Relaxed structures: P63/mmc NiSb(10-10) on P42/nmc HfO2(001)

4 cells of NiSb(10-10) on 6 of HfO2(001), with [0001] along [110]; the film is strained by −1.2% and −3.4% in the plane and +2.4% along its normal. The learned potential PET-MAD placed the film on the substrate, for up to three pairs of terminations. DFT then relaxed up to 6 Å on each side of the interface, with the rest of the substrate held and the rest of the film rigid, and the same atoms of each slab alone.

The strained slab of P63/mmc NiSb(10-10) alone (32 Ni and 32 Sb atoms), relaxed in r2SCAN+rVV10:
64
Lattice="3.5642 3.5642 0 -10.6927 10.6927 0 0 0 25.92" pbc="T T F"
Sb 2.152 3.488 6.645
Sb -0.524 6.159 6.645
Sb -3.195 8.833 6.645
Sb -5.87 11.505 6.645
Ni -1.884 2.126 7.864
Ni -0.053 3.956 7.864
Ni -4.556 4.799 7.864
Ni -2.726 6.63 7.864
Ni -7.23 7.473 7.864
Ni -5.399 9.303 7.864
Ni -9.903 10.145 7.864
Ni -8.073 11.976 7.864
Sb 0.368 1.704 8.885
Sb -2.305 4.378 8.885
Sb -4.979 7.051 8.885
Sb -7.651 9.724 8.885
Sb 0.814 4.823 10.082
Sb -1.86 7.496 10.082
Sb -4.533 10.17 10.082
Sb -7.206 12.843 10.082
Ni -0.521 0.815 11.233
Ni 1.258 2.594 11.234
Ni -3.195 3.488 11.233
Ni -1.415 5.268 11.234
Ni -5.868 6.161 11.233
Ni -4.089 7.941 11.234
Ni -8.541 8.835 11.233
Ni -6.762 10.614 11.234
Sb -0.969 3.041 12.419
Sb -3.642 5.715 12.419
Sb -6.315 8.388 12.419
Sb -8.988 11.061 12.419
Sb 2.151 3.487 13.496
Sb -0.523 6.16 13.496
Sb -3.196 8.833 13.496
Sb -5.869 11.506 13.496
Ni -1.863 2.147 14.68
Ni -0.072 3.937 14.684
Ni -4.536 4.821 14.68
Ni -2.745 6.61 14.684
Ni -7.209 7.494 14.68
Ni -5.418 9.283 14.684
Ni -9.882 10.167 14.68
Ni -8.092 11.956 14.684
Sb 0.37 1.704 15.826
Sb -2.303 4.377 15.826
Sb -4.976 7.05 15.826
Sb -7.649 9.723 15.826
Sb 0.815 4.823 17.018
Sb -1.858 7.496 17.018
Sb -4.532 10.17 17.018
Sb -7.205 12.843 17.018
Ni -0.504 0.832 18.035
Ni 1.238 2.574 18.035
Ni -3.177 3.506 18.035
Ni -1.435 5.247 18.035
Ni -5.85 6.179 18.035
Ni -4.108 7.92 18.035
Ni -8.523 8.852 18.035
Ni -6.781 10.593 18.035
Sb -0.968 3.037 19.282
Sb -3.642 5.71 19.282
Sb -6.315 8.383 19.282
Sb -8.988 11.056 19.282
